Relaxed point defects in CdSiN2 (I-42d)

Each is one defect in a periodic cell, named by the atoms that it adds and removes. Nearby atoms may have rearranged, and its site needn't be the most stable one. Unless it was free, the lattice is the bulk crystal's, which may come from another functional.

N in place of one Cd atom (Cd15N33Si16, charge +3, atomic moments summing to 1.4 μB), loosely relaxed in r2SCAN:
64
Lattice="-9.6025 0 0 0 -9.6025 0 -4.8012 -4.8012 8.1649" pbc="T T T"
Si -2.445 -7.141 0.031
Cd -9.584 -4.826 0
Cd -4.853 -4.821 0.003
Cd -4.83 -0.009 0.005
N -0.428 -0.354 0.192
N -1.269 -0.86 0.768
N -3.164 -8.389 1.012
N -6.478 -6.032 1.041
N -1.649 -5.987 1.025
N -7.954 -3.642 1.01
N -3.126 -3.574 1.048
N -6.491 -1.205 1
N -7.875 -8.307 1.119
Cd -9.609 -7.212 2.006
Cd -4.839 -2.407 2.016
Si -7.203 -9.647 2.063
Cd -4.847 -7.177 2.102
Si -7.222 -4.819 2.06
Si -2.384 -4.806 2.061
Cd -9.44 -2.524 2.219
Si -2.536 -9.322 2.26
N -3.595 -10.375 3.035
N -3.606 -5.542 3.043
N -6.004 -4.057 3.047
N -8.437 -10.352 3.068
N -6.007 -8.873 3.054
N -10.8 -8.802 3.112
N -8.427 -5.567 3.076
N -10.801 -4.037 3.072
Si -9.613 -9.607 4.12
Si -4.812 -9.613 4.07
Cd -7.221 -7.212 4.078
Si -9.616 -4.819 4.116
Si -4.807 -4.807 4.075
Cd -12.011 -2.426 4.114
Cd -7.173 -2.434 4.102
Cd -12.028 -7.094 4.196
N -10.378 -10.809 5.112
N -5.541 -10.817 5.079
N -8.852 -8.403 5.12
N -4.05 -8.421 5.067
N -5.557 -6.026 5.075
N -8.847 -3.605 5.105
N -4.064 -3.613 5.098
N -10.384 -5.977 5.157
Cd -7.212 -9.681 6.019
Si -9.625 -12.022 6.113
Si -4.778 -12.003 6.091
Cd -12.022 -9.595 6.115
Si -9.631 -7.203 6.119
Si -4.787 -7.21 6.088
Cd -7.167 -4.814 6.078
Cd -12.132 -4.801 6.265
N -6.138 -12.641 7.038
N -10.807 -12.777 7.143
N -13.221 -11.281 7.148
N -5.974 -8.002 7.114
N -13.191 -6.538 7.108
N -8.396 -6.441 7.136
N -8.434 -11.244 7.152
N -10.788 -7.972 7.163
Si -7.342 -7.493 7.919
Si -11.984 -11.986 8.124
Si -12.023 -7.234 8.158

N in place of one Cd atom (Cd15N33Si16, charge -1, atomic moments summing to 1.4 μB), loosely relaxed in r2SCAN:
64
Lattice="-9.6025 0 0 0 -9.6025 0 -4.8012 -4.8012 8.1649" pbc="T T T"
Si -7.195 -7.191 0.005
Cd -9.592 -4.817 0.02
Cd -4.807 -4.8 0.019
N -0.788 -0.526 0.222
N -7.896 -8.378 0.998
N -3.159 -8.383 1.006
N -6.439 -5.983 1.024
N -1.666 -5.986 1.044
N -7.935 -3.611 1.018
N -6.446 -1.213 0.995
N -1.676 -1.204 1.025
N -3.145 -3.587 1.06
Cd -9.609 -7.334 1.859
Si -7.225 -9.594 1.982
Cd -4.841 -2.403 2.047
Si -2.447 -9.524 2.089
Cd -4.815 -7.191 2.058
Si -7.211 -4.813 2.052
Si -2.389 -4.797 2.074
Cd -9.523 -2.414 2.072
N -3.6 -10.368 3.04
N -8.404 -10.344 3.048
N -6.006 -8.868 3.029
N -8.43 -5.562 3.044
N -10.821 -8.836 3.075
N -3.599 -5.537 3.078
N -6.009 -4.058 3.073
N -10.788 -4.03 3.075
Si -4.81 -9.601 4.05
Cd -7.216 -7.195 4.04
Cd -12.011 -12.022 4.123
Cd -7.197 -12.011 4.121
Si -9.6 -9.595 4.069
Cd -11.989 -7.145 4.149
Si -9.591 -4.809 4.109
Si -4.806 -4.8 4.1
N -10.349 -10.801 5.08
N -5.535 -10.794 5.065
N -8.845 -8.398 5.09
N -4.061 -8.412 5.058
N -5.553 -6.025 5.088
N -8.829 -3.609 5.132
N -4.073 -3.587 5.11
N -10.356 -5.974 5.15
Si -9.605 -11.998 6.117
Si -4.816 -11.988 6.142
Cd -12.005 -9.576 6.106
Cd -7.191 -9.629 6.084
Si -9.593 -7.198 6.117
Si -4.782 -7.209 6.121
Cd -7.05 -4.774 6.246
Cd -12.169 -4.777 6.328
N -10.806 -12.736 7.129
N -6.064 -12.599 7.099
N -13.185 -11.223 7.129
N -13.133 -6.575 7.067
N -8.379 -6.454 7.138
N -8.45 -11.209 7.159
N -10.746 -7.98 7.16
N -5.993 -7.975 7.153
Si -7.214 -11.956 8.147
Si -7.239 -7.287 8.121
Si -11.991 -7.224 8.134
Cd -9.614 -4.793 8.128

N in place of one Cd atom (Cd15N33Si16, charge -3), loosely relaxed in r2SCAN:
64
Lattice="-9.6025 0 0 0 -9.6025 0 -4.8012 -4.8012 8.1649" pbc="T T T"
Cd -4.835 -4.806 0.005
Si -2.423 -2.559 0.02
Cd -9.599 -4.826 0.062
N -1.188 -9.839 0.495
N -7.843 -8.387 0.955
N -3.256 -8.28 0.998
N -6.447 -5.976 1.024
N -7.92 -3.611 1.026
N -6.432 -1.211 0.99
N -1.664 -6.003 1.066
N -3.196 -3.712 1.054
N -1.719 -1.535 1.207
Cd -9.676 -7.541 1.668
Si -2.303 -9.535 1.854
Si -7.208 -9.589 1.979
Cd -9.508 -2.391 2.029
Cd -4.791 -2.374 2.049
Cd -4.83 -7.169 2.073
Si -7.21 -4.812 2.064
Si -2.393 -4.835 2.11
N -3.589 -10.273 2.95
N -6.029 -8.829 3.04
N -8.428 -5.552 3.042
N -8.38 -10.332 3.052
N -10.842 -8.831 3.1
N -3.595 -5.559 3.131
N -10.801 -4.074 3.111
N -5.989 -4.059 3.068
Si -9.605 -9.583 4.047
Si -4.776 -9.562 3.992
Cd -2.411 -2.353 3.989
Cd -11.948 -7.169 4.127
Cd -7.248 -7.158 4.056
Si -9.582 -4.815 4.127
Si -4.804 -4.798 4.118
Cd -7.191 -2.451 4.158
N -10.351 -10.804 5.046
N -5.491 -10.778 4.994
N -8.853 -8.403 5.092
N -4.057 -8.392 5.052
N -5.548 -6.025 5.104
N -8.822 -3.617 5.145
N -4.06 -3.57 5.11
N -10.336 -5.977 5.188
Cd -7.166 -9.631 6.02
Si -9.604 -11.994 6.082
Si -4.793 -11.936 6.111
Cd -12 -9.573 6.055
Si -9.583 -7.215 6.142
Si -4.787 -7.222 6.134
Cd -12.172 -4.774 6.33
Cd -6.806 -4.86 6.565
N -10.798 -12.719 7.105
N -6.06 -12.449 7.074
N -13.162 -11.193 7.117
N -8.464 -11.159 7.103
N -10.78 -7.989 7.145
N -6.003 -8.025 7.129
N -13.165 -6.563 7.104
N -8.388 -6.54 7.195
Si -11.974 -11.976 8.149
Si -7.258 -11.903 8.124
Si -11.997 -7.219 8.139
Cd -9.572 -4.791 8.093

N in place of one Cd atom (Cd15N33Si16, charge -5), loosely relaxed in r2SCAN:
64
Lattice="-9.6025 0 0 0 -9.6025 0 -4.8012 -4.8012 8.1649" pbc="T T T"
Cd -4.896 -4.817 0
N -1.715 -6.03 0.931
N -3.199 -8.405 0.971
N -6.513 -5.951 0.976
N -8.003 -3.559 1.049
N -3.224 -3.625 0.968
N -1.747 -1.292 1.013
N -6.555 -1.135 0.993
N -7.762 -8.107 1.576
Cd -9.693 -7.238 1.91
Si -2.462 -9.625 1.98
Cd -4.993 -7.298 1.973
Si -7.269 -4.805 2.016
Si -2.467 -4.838 1.954
Cd -9.581 -2.372 2.116
Cd -4.928 -2.397 2.062
Si -7.242 -9.601 2.166
N -3.659 -5.62 2.932
N -3.609 -10.4 3.005
N -10.861 -8.885 3.005
N -8.488 -5.503 3.04
N -10.869 -4.097 2.968
N -6.053 -4.093 3.025
N -8.43 -10.396 3.159
N -5.971 -8.982 3.176
Cd -2.472 -7.214 3.998
Cd -7.26 -7.141 4.031
Si -4.82 -4.85 4.003
Cd -2.4 -2.423 4.036
Si -4.767 -9.718 4.113
Si -9.656 -9.604 4.063
Si -9.671 -4.784 4.062
Cd -7.055 -2.855 4.645
N -4.065 -3.573 4.842
N -4.037 -8.454 5.04
N -5.516 -6.064 5.004
N -5.45 -10.901 5.133
N -10.457 -10.755 5.094
N -8.931 -8.388 5.07
N -10.439 -6.018 5.057
N -9.071 -3.554 5.066
Cd -7.185 -9.685 5.938
Si -4.843 -7.262 6.027
Si -9.707 -11.97 6.12
Si -9.651 -7.191 6.106
Cd -12.084 -4.856 6.086
Cd -12.014 -9.531 6.159
Si -4.643 -12.198 6.298
N -6.233 -12.705 6.913
N -6.106 -7.977 7.04
N -8.484 -11.165 7.083
N -13.283 -6.634 7.091
N -8.476 -6.475 7.107
N -10.784 -12.675 7.226
N -13.221 -10.982 7.172
N -10.838 -7.905 7.161
N -13.331 -13.297 7.388
Cd -5.246 -4.986 7.889
Si -7.282 -12.017 8.03
Cd -9.607 -4.798 7.983
Cd -4.88 -9.516 8.136
Si -7.304 -7.234 8.078
Si -12.221 -12.142 8.159
Si -12.081 -7.18 8.158

N in place of one Cd atom (Cd15N33Si16, charge +2, atomic moments summing to 0.7 μB), loosely relaxed in r2SCAN:
64
Lattice="-9.6025 0 0 0 -9.6025 0 -4.8012 -4.8012 8.1649" pbc="T T T"
N -9.202 -9.098 0.39
N -8.219 -8.586 0.7
N -3.129 -8.41 0.995
N -6.5 -6.064 1.033
N -1.66 -5.974 1.006
N -7.953 -3.629 0.994
N -3.148 -3.598 1.02
N -6.447 -1.225 0.989
N -1.773 -1.321 1.12
Cd -9.599 -2.386 1.932
Cd -4.779 -7.205 2.011
Si -7.228 -4.811 2.03
Si -2.414 -9.572 2.059
Si -2.391 -4.792 2.051
Cd -4.774 -2.43 2.066
Si -7.069 -9.896 2.236
Cd -9.802 -7.068 2.266
N -6.015 -8.851 3.032
N -3.609 -5.553 3.035
N -6.006 -4.074 3.02
N -8.424 -10.403 3.076
N -3.608 -10.344 3.053
N -10.79 -8.862 3.068
N -8.408 -5.567 3.065
N -10.78 -4.041 3.057
Si -9.602 -9.614 4.102
Si -4.798 -9.599 4.079
Cd -7.195 -7.185 4.128
Cd -2.465 -7.174 4.13
Si -9.602 -4.794 4.109
Si -4.808 -4.809 4.061
Cd -7.205 -2.518 4.147
Cd -11.984 -2.408 4.068
N -10.355 -10.816 5.11
N -5.581 -10.807 5.055
N -8.841 -8.411 5.093
N -4.086 -8.395 5.089
N -10.367 -6.013 5.093
N -5.55 -6.003 5.083
N -4.061 -3.583 5.052
N -8.829 -3.643 5.152
Cd -11.995 -9.516 6.027
Si -9.585 -12.019 6.111
Si -4.815 -12.004 6.074
Cd -7.201 -9.619 6.116
Si -9.596 -7.205 6.107
Si -4.795 -7.17 6.14
Cd -12.095 -4.839 6.113
Cd -7.069 -4.805 6.257
N -10.825 -12.782 7.116
N -5.983 -12.683 7.132
N -13.223 -11.199 7.074
N -6.009 -7.947 7.13
N -13.172 -6.491 7.12
N -8.406 -6.439 7.124
N -8.42 -11.258 7.159
N -10.765 -7.974 7.154
Si -11.915 -11.79 7.938
Cd -9.589 -9.601 8.144
Cd -4.826 -9.589 8.148
Si -12.018 -7.24 8.121
Si -7.239 -7.244 8.109
Cd -9.585 -4.808 8.142
Si -7.184 -11.988 8.157

N in place of one Cd atom (Cd15N33Si16, charge -2, atomic moments summing to 0.7 μB), loosely relaxed in r2SCAN:
64
Lattice="-9.6025 0 0 0 -9.6025 0 -4.8012 -4.8012 8.1649" pbc="T T T"
Cd -9.591 -4.824 0.025
Cd -4.839 -4.807 0.004
N -1.206 -0.279 0.437
N -7.893 -8.39 0.977
N -3.197 -8.338 0.989
N -6.45 -5.991 1.026
N -3.187 -3.677 1.041
N -7.931 -3.615 1.025
N -6.437 -1.213 1
N -1.654 -5.998 1.051
N -1.73 -1.441 1.125
Si -2.308 -9.531 1.946
Cd -9.604 -7.359 1.85
Si -7.216 -9.589 1.983
Cd -4.81 -7.186 2.049
Si -7.208 -4.816 2.057
Si -2.391 -4.823 2.084
Cd -9.518 -2.403 2.054
Cd -4.796 -2.372 2.059
N -3.567 -10.288 2.992
N -6.012 -8.838 3.029
N -8.428 -5.563 3.047
N -8.383 -10.345 3.057
N -10.804 -8.826 3.095
N -3.59 -5.559 3.1
N -5.992 -4.063 3.062
N -10.791 -4.047 3.084
Cd -2.414 -11.976 4.047
Si -4.775 -9.565 4.012
Si -9.591 -9.592 4.067
Cd -11.969 -7.169 4.132
Cd -7.217 -7.178 4.064
Si -9.587 -4.809 4.121
Si -4.797 -4.803 4.1
Cd -7.185 -2.442 4.144
N -5.493 -10.782 5.007
N -10.344 -10.808 5.064
N -8.842 -8.402 5.098
N -4.05 -8.389 5.063
N -5.542 -6.023 5.094
N -8.821 -3.621 5.145
N -4.056 -3.581 5.097
N -10.351 -5.978 5.163
Cd -7.172 -9.653 6.037
Si -9.604 -12.003 6.104
Si -4.796 -11.959 6.109
Cd -11.998 -9.58 6.077
Si -9.59 -7.206 6.128
Si -4.785 -7.211 6.134
Cd -12.171 -4.783 6.322
Cd -6.923 -4.824 6.408
N -6.068 -12.502 7.049
N -10.804 -12.737 7.121
N -13.169 -11.211 7.115
N -8.46 -11.185 7.135
N -10.777 -7.976 7.146
N -6.004 -8.015 7.123
N -13.18 -6.548 7.126
N -8.385 -6.502 7.165
Si -7.223 -11.93 8.125
Si -7.241 -7.358 8.137
Si -12.002 -7.217 8.144
Cd -9.594 -4.797 8.122
Si -11.993 -11.996 8.159

N in place of one Cd atom (Cd15N33Si16, charge -4, atomic moments summing to 0.8 μB), loosely relaxed in r2SCAN:
64
Lattice="-9.6025 0 0 0 -9.6025 0 -4.8012 -4.8012 8.1649" pbc="T T T"
Cd -4.903 -4.824 0.017
Cd -0.069 -4.727 0.014
Si -7.264 -2.406 0.01
N -3.198 -8.394 0.97
N -6.523 -6.002 0.99
N -1.721 -6.019 0.965
N -3.225 -3.629 1
N -1.739 -1.279 1.004
N -6.528 -1.155 0.993
N -7.983 -3.585 1.073
N -7.883 -8.216 1.371
Si -2.459 -9.618 1.975
Cd -4.955 -7.276 1.98
Cd -9.692 -7.214 1.971
Si -7.253 -4.834 2.036
Si -2.463 -4.832 1.994
Si -7.26 -9.614 2.118
Cd -9.593 -2.362 2.08
Cd -4.917 -2.407 2.052
N -3.637 -10.375 2.99
N -10.857 -8.887 3.007
N -3.652 -5.609 2.991
N -10.853 -4.091 2.997
N -6.034 -4.113 3.044
N -8.424 -10.401 3.137
N -6.032 -8.911 3.14
N -8.468 -5.543 3.064
Cd -2.455 -7.225 4.008
Cd -2.409 -2.404 4.031
Si -4.808 -9.677 4.075
Si -9.646 -9.611 4.053
Si -9.649 -4.786 4.081
Si -4.816 -4.842 4.055
Cd -7.24 -7.101 4.163
Cd -7.086 -2.756 4.538
N -4.055 -3.558 4.916
N -4.059 -8.442 5.024
N -5.482 -10.868 5.102
N -10.445 -10.763 5.082
N -8.921 -8.399 5.068
N -10.417 -6.03 5.067
N -5.505 -6.025 5.104
N -9.024 -3.561 5.076
Cd -7.199 -9.675 5.977
Si -9.688 -11.973 6.106
Cd -12.019 -9.529 6.12
Si -4.826 -7.283 6.062
Si -9.644 -7.214 6.116
Cd -12.039 -4.905 6.094
Si -4.683 -12.129 6.28
N -6.222 -12.648 6.935
N -8.496 -11.159 7.1
N -6.094 -7.996 7.07
N -13.266 -6.648 7.119
N -8.466 -6.497 7.113
N -10.788 -12.698 7.18
N -13.222 -10.983 7.156
N -10.833 -7.935 7.164
N -13.323 -13.335 7.339
Cd -5.398 -5.01 7.65
Cd -9.579 -4.798 7.978
Si -12.186 -12.12 8.098
Si -7.287 -11.991 8.054
Si -7.301 -7.247 8.103

N in place of one Si atom (Cd16N33Si15, charge +1), loosely relaxed in r2SCAN:
64
Lattice="-9.6025 0 0 0 -9.6025 0 -4.8012 -4.8012 8.1649" pbc="T T T"
Si -2.369 -7.209 0.011
Cd -4.807 -4.808 0.009
Si -7.244 -2.401 0.013
N -7.966 -8.376 0.987
N -6.459 -5.999 1.01
N -1.63 -6.014 1.038
N -7.986 -3.599 1.037
N -3.158 -3.617 1.01
N -1.65 -1.239 0.992
N -3.075 -8.416 1.084
N -6.545 -1.195 1.093
Cd -4.805 -7.213 2.032
Si -7.211 -4.805 2.039
Si -2.405 -4.813 2.04
Cd -4.811 -2.402 2.032
Si -2.349 -9.681 2.07
Si -7.274 -9.534 2.074
Cd -9.599 -7.219 2.072
Cd -9.62 -2.4 2.068
N -6.006 -4.051 3.049
N -3.589 -10.365 3.069
N -6.03 -8.853 3.07
N -8.402 -5.561 3.065
N -3.609 -5.565 3.051
N -10.815 -4.056 3.067
N -8.577 -10.273 3.187
N -10.66 -8.934 3.17
N -9.599 -9.62 4.065
Si -4.807 -9.607 4.071
Cd -7.218 -7.2 4.081
Cd -2.414 -7.219 4.065
Si -9.606 -4.808 4.069
Si -4.806 -4.806 4.071
Cd -7.202 -2.397 4.062
Cd -2.398 -2.413 4.077
N -10.277 -10.655 4.957
N -8.924 -8.561 4.968
N -5.561 -10.815 5.071
N -4.056 -8.403 5.077
N -10.362 -6.028 5.071
N -5.564 -6.005 5.09
N -8.851 -3.589 5.072
N -4.05 -3.609 5.091
Si -4.804 -12.007 6.099
Si -9.535 -11.95 6.067
Cd -11.993 -9.597 6.065
Cd -7.215 -9.616 6.073
Si -9.678 -7.27 6.07
Si -4.812 -7.212 6.102
Cd -12.004 -4.803 6.108
Cd -7.211 -4.809 6.11
N -5.997 -12.757 7.131
N -10.798 -12.675 7.053
N -13.201 -11.228 7.096
N -8.377 -11.25 7.148
N -6.011 -7.984 7.107
N -13.218 -6.456 7.129
N -8.417 -6.538 7.054
N -10.839 -7.962 7.152
Si -12.006 -11.97 8.126
Si -7.21 -7.245 8.13
Cd -4.809 -4.807 8.13
Cd -4.806 -9.611 8.153
Cd -9.61 -4.807 8.154

N in place of one Si atom (Cd16N33Si15, charge +3), loosely relaxed in r2SCAN:
64
Lattice="-9.6025 0 0 0 -9.6025 0 -4.8012 -4.8012 8.1649" pbc="T T T"
Si -2.377 -7.208 0.006
Si -7.256 -2.401 0.002
Si -2.399 -2.436 0.026
Cd -4.868 -9.488 0.082
N -7.98 -8.375 0.954
N -6.456 -6.007 0.994
N -7.973 -3.622 1.004
N -3.16 -3.634 1.013
N -1.613 -1.252 1.036
N -3.087 -8.414 1.09
N -1.637 -6.032 1.055
N -6.551 -1.197 1.068
Cd -9.647 -2.563 1.919
Si -2.395 -9.7 2.047
Si -7.273 -9.53 2.013
Si -7.212 -4.821 2.02
Cd -4.839 -2.421 2.001
Cd -9.599 -7.241 2.068
Cd -4.822 -7.19 2.057
Si -2.419 -4.832 2.051
N -8.426 -5.563 3.032
N -6.01 -4.068 3.029
N -3.616 -10.379 3.059
N -10.609 -9.111 3.108
N -6.077 -8.875 3.068
N -3.613 -5.577 3.068
N -10.837 -4.056 3.084
N -8.562 -10.308 3.19
N -9.767 -10.017 3.724
Cd -2.484 -2.456 4.042
Cd -7.176 -2.434 4.047
Si -4.829 -9.611 4.058
Cd -12.01 -7.19 4.123
Cd -7.189 -7.142 4.054
Si -9.604 -4.805 4.06
Si -4.82 -4.81 4.067
N -10.23 -10.666 4.841
N -8.831 -3.599 5.049
N -5.579 -10.82 5.07
N -4.066 -8.401 5.056
N -10.369 -5.994 5.106
N -5.57 -5.992 5.099
N -4.08 -3.612 5.092
N -8.548 -8.126 5.469
Cd -11.974 -9.573 6.041
Si -9.514 -11.995 6.052
Si -4.812 -12.005 6.103
Cd -7.154 -9.638 6.111
Si -4.814 -7.204 6.09
Cd -12.033 -4.774 6.119
Cd -7.189 -4.785 6.12
Si -9.661 -7.091 6.237
N -10.805 -12.661 7.022
N -5.994 -12.746 7.144
N -8.385 -11.257 7.127
N -13.185 -11.213 7.059
N -5.995 -7.956 7.146
N -13.226 -6.455 7.116
N -10.832 -7.939 7.167
N -8.414 -6.379 7.236
Si -12.007 -11.958 8.102
Cd -4.802 -9.663 8.134
Cd -9.608 -9.613 8.15
Cd -4.825 -4.808 8.115

N in place of one Si atom (Cd16N33Si15, charge -1), loosely relaxed in r2SCAN:
64
Lattice="-9.6025 0 0 0 -9.6025 0 -4.8012 -4.8012 8.1649" pbc="T T T"
Si -2.362 -7.208 0.033
Si -7.223 -2.362 0.027
Cd -4.798 -9.594 0.12
N -1.664 -1.252 0.93
N -7.983 -8.35 1.01
N -6.47 -5.971 1.01
N -7.974 -3.587 1.018
N -3.157 -3.629 0.986
N -3.068 -8.384 1.119
N -1.612 -6.015 1.059
N -6.517 -1.183 1.106
Cd -9.73 -2.568 1.894
Si -2.39 -9.704 1.985
Si -7.201 -9.486 2.031
Cd -4.812 -7.161 2.026
Si -7.218 -4.787 2.04
Si -2.415 -4.814 2.035
Cd -4.791 -2.421 2.038
Cd -9.569 -7.211 2.18
N -10.506 -9.136 2.819
N -5.972 -8.822 3.046
N -3.573 -10.364 3.061
N -9.756 -10.212 3.141
N -8.418 -10.194 3.083
N -3.616 -5.554 3.057
N -8.413 -5.505 3.07
N -10.848 -4.072 3.081
N -6.017 -4.036 3.062
Cd -7.293 -11.976 4.04
Si -4.786 -9.598 4.066
Cd -11.963 -7.192 4.11
Si -9.618 -4.779 4.09
Si -4.81 -4.791 4.08
Cd -11.943 -11.982 4.168
Cd -7.233 -7.193 4.154
N -5.575 -10.795 5.069
N -4.015 -8.389 5.079
N -10.386 -5.973 5.106
N -5.543 -5.99 5.102
N -8.867 -3.599 5.124
N -4.064 -3.595 5.091
N -8.777 -8.252 5.199
N -10.456 -10.88 5.294
Cd -7.378 -9.657 5.978
Si -4.808 -11.992 6.1
Cd -11.895 -9.53 6.062
Si -4.809 -7.202 6.116
Cd -12.011 -4.773 6.142
Cd -7.212 -4.791 6.126
Si -9.642 -12.034 6.196
Si -9.577 -7.153 6.154
N -5.994 -12.746 7.139
N -13.204 -11.247 7.109
N -6.012 -7.975 7.102
N -13.22 -6.438 7.147
N -8.401 -11.321 7.212
N -10.801 -7.86 7.2
N -8.443 -6.348 7.223
N -10.791 -12.833 7.262
Cd -4.808 -14.385 8.141
Cd -9.62 -9.599 8.07
Cd -4.823 -9.641 8.077
Si -7.231 -7.232 8.101
Si -12.017 -11.975 8.155

N in place of one Si atom (Cd16N33Si15, charge -3), loosely relaxed in r2SCAN:
64
Lattice="-9.6025 0 0 0 -9.6025 0 -4.8012 -4.8012 8.1649" pbc="T T T"
Si -7.242 -2.341 0.049
Cd -9.597 -9.565 0.086
Cd -9.63 -4.784 0.103
N -3.234 -8.42 0.846
N -6.366 -1.155 0.94
N -1.707 -1.205 0.929
N -7.853 -8.401 0.953
N -6.432 -5.96 0.973
N -1.644 -6.012 1.023
N -7.971 -3.56 1.046
N -3.132 -3.619 1.011
Si -2.425 -9.552 1.925
Si -7.123 -9.607 2.011
Cd -4.777 -7.175 1.998
Si -7.194 -4.774 2.017
Si -2.378 -4.812 2.039
Cd -4.786 -2.38 2.008
Cd -9.46 -7.324 2.164
Cd -9.651 -2.172 2.231
N -10.881 -8.73 2.776
N -8.216 -10.383 2.998
N -3.573 -10.34 3.01
N -5.896 -8.818 2.971
N -8.389 -5.521 3.018
N -5.971 -4.05 3.033
N -3.584 -5.547 3.053
N -10.794 -4.045 3.065
Si -4.76 -9.578 4.025
Cd -2.354 -7.295 3.965
Cd -7.205 -2.381 4.015
Cd -11.964 -11.909 4.102
Si -9.585 -4.824 4.058
Si -4.777 -4.793 4.062
Cd -7.315 -7.327 4.154
N -10.206 -10.918 5.06
N -5.47 -10.796 5.054
N -10.277 -9.563 5.134
N -4.072 -8.356 5.062
N -10.346 -6.05 5.07
N -5.521 -5.972 5.088
N -8.818 -3.679 5.124
N -4.017 -3.586 5.073
N -9.24 -8.853 5.556
Cd -7.191 -9.6 5.892
Si -9.498 -12.053 6.135
Si -4.772 -11.99 6.093
Si -4.814 -7.182 6.104
Cd -12.003 -4.829 6.094
Cd -7.16 -4.846 6.109
Si -9.675 -7.239 6.15
Cd -12.183 -9.449 6.279
N -10.778 -12.738 7.089
N -5.964 -12.74 7.113
N -13.185 -11.241 7.13
N -8.34 -11.243 7.112
N -5.983 -7.987 7.12
N -8.392 -6.548 7.073
N -10.865 -7.882 7.237
N -13.24 -6.426 7.158
Cd -9.596 -4.836 8.05
Si -11.956 -11.985 8.125
Si -7.168 -11.995 8.138
Cd -9.565 -9.584 8.117
Si -7.192 -7.25 8.123

N in place of one Si atom (Cd16N33Si15, charge +2, atomic moments summing to 0.7 μB), loosely relaxed in r2SCAN:
64
Lattice="-9.6025 0 0 0 -9.6025 0 -4.8012 -4.8012 8.1649" pbc="T T T"
Si -2.376 -7.206 0.02
Si -2.41 -2.409 0.01
Cd -4.855 -9.502 0.074
N -7.981 -8.374 0.96
N -6.45 -6.008 0.993
N -7.966 -3.625 0.993
N -3.157 -3.615 1.021
N -1.613 -1.242 1.045
N -3.077 -8.394 1.116
N -1.63 -6.019 1.054
N -6.558 -1.203 1.077
Cd -9.649 -2.566 1.896
Si -2.392 -9.687 2.049
Si -7.269 -9.535 2.013
Si -7.211 -4.822 2.017
Si -2.42 -4.82 2.046
Cd -4.836 -2.413 1.997
Cd -9.602 -7.237 2.075
Cd -4.82 -7.19 2.063
N -8.428 -5.555 3.027
N -6.008 -4.07 3.028
N -3.611 -10.368 3.065
N -10.605 -9.113 3.12
N -6.072 -8.879 3.065
N -3.608 -5.571 3.07
N -10.835 -4.047 3.082
N -8.567 -10.323 3.184
N -9.765 -10.029 3.727
Cd -2.488 -2.456 4.043
Si -4.832 -9.614 4.067
Cd -12.003 -7.186 4.136
Cd -7.201 -7.151 4.066
Si -9.605 -4.805 4.059
Si -4.819 -4.811 4.072
Cd -7.174 -2.437 4.05
N -10.231 -10.683 4.84
N -8.827 -3.601 5.048
N -5.577 -10.824 5.068
N -4.067 -8.402 5.064
N -10.359 -5.992 5.102
N -5.57 -5.999 5.096
N -4.078 -3.617 5.098
N -8.612 -8.199 5.376
Cd -11.963 -9.565 6.045
Si -9.513 -12.008 6.059
Si -4.813 -12.007 6.1
Cd -7.178 -9.648 6.109
Si -4.825 -7.205 6.107
Cd -12.021 -4.787 6.111
Cd -7.197 -4.801 6.136
Si -9.613 -7.097 6.225
N -10.81 -12.665 7.025
N -5.994 -12.744 7.15
N -8.392 -11.268 7.14
N -13.185 -11.21 7.058
N -6.015 -7.947 7.143
N -13.217 -6.451 7.115
N -10.815 -7.932 7.16
N -8.436 -6.341 7.267
Si -12.009 -11.958 8.104
Cd -9.598 -9.6 8.15
Cd -4.818 -9.647 8.107
Cd -4.822 -4.814 8.112
Si -12.047 -7.2 8.158

N in place of one Si atom (Cd16N33Si15, charge -2, atomic moments summing to 0.7 μB), loosely relaxed in r2SCAN:
64
Lattice="-9.6025 0 0 0 -9.6025 0 -4.8012 -4.8012 8.1649" pbc="T T T"
Cd -9.598 -9.576 0.087
Cd -9.629 -4.784 0.085
Si -7.239 -2.363 0.059
N -7.855 -8.404 0.95
N -3.243 -8.424 0.853
N -6.351 -1.162 0.935
N -1.713 -1.208 0.928
N -6.435 -5.978 0.99
N -1.647 -6.005 1.026
N -3.137 -3.614 1.014
N -7.978 -3.58 1.063
Si -2.429 -9.556 1.929
Si -7.131 -9.619 2
Cd -4.769 -7.187 2.001
Si -7.198 -4.795 2.031
Si -2.382 -4.806 2.047
Cd -4.786 -2.391 2.022
Cd -9.502 -7.31 2.108
Cd -9.66 -2.185 2.219
N -10.879 -8.736 2.787
N -8.226 -10.401 2.974
N -3.588 -10.337 3.013
N -5.94 -8.81 3.017
N -5.981 -4.061 3.044
N -8.383 -5.573 3.058
N -3.586 -5.548 3.061
N -10.789 -4.045 3.075
Si -4.767 -9.582 4.043
Cd -2.355 -7.293 3.968
Cd -7.205 -2.38 4.003
Cd -11.955 -11.899 4.112
Cd -7.254 -7.293 4.102
Si -9.59 -4.828 4.08
Si -4.783 -4.798 4.068
N -10.167 -10.861 5.044
N -5.488 -10.796 5.067
N -10.218 -9.505 5.084
N -4.069 -8.36 5.068
N -10.353 -6.05 5.088
N -5.543 -5.987 5.091
N -8.816 -3.665 5.12
N -4.023 -3.588 5.078
N -9.16 -8.753 5.437
Cd -7.201 -9.64 5.942
Si -9.499 -12.031 6.122
Si -4.775 -11.991 6.101
Si -4.811 -7.191 6.111
Cd -12.014 -4.825 6.104
Cd -7.156 -4.814 6.124
Cd -12.153 -9.47 6.249
Si -9.693 -7.235 6.175
N -8.379 -6.545 7.041
N -10.782 -12.723 7.067
N -5.965 -12.736 7.128
N -13.183 -11.232 7.127
N -8.349 -11.238 7.125
N -6.001 -7.998 7.1
N -10.86 -7.918 7.246
N -13.235 -6.442 7.165
Cd -9.598 -4.827 8.033
Si -11.958 -11.986 8.121
Si -7.173 -11.994 8.148
Cd -9.571 -9.596 8.144
Si -7.198 -7.25 8.116
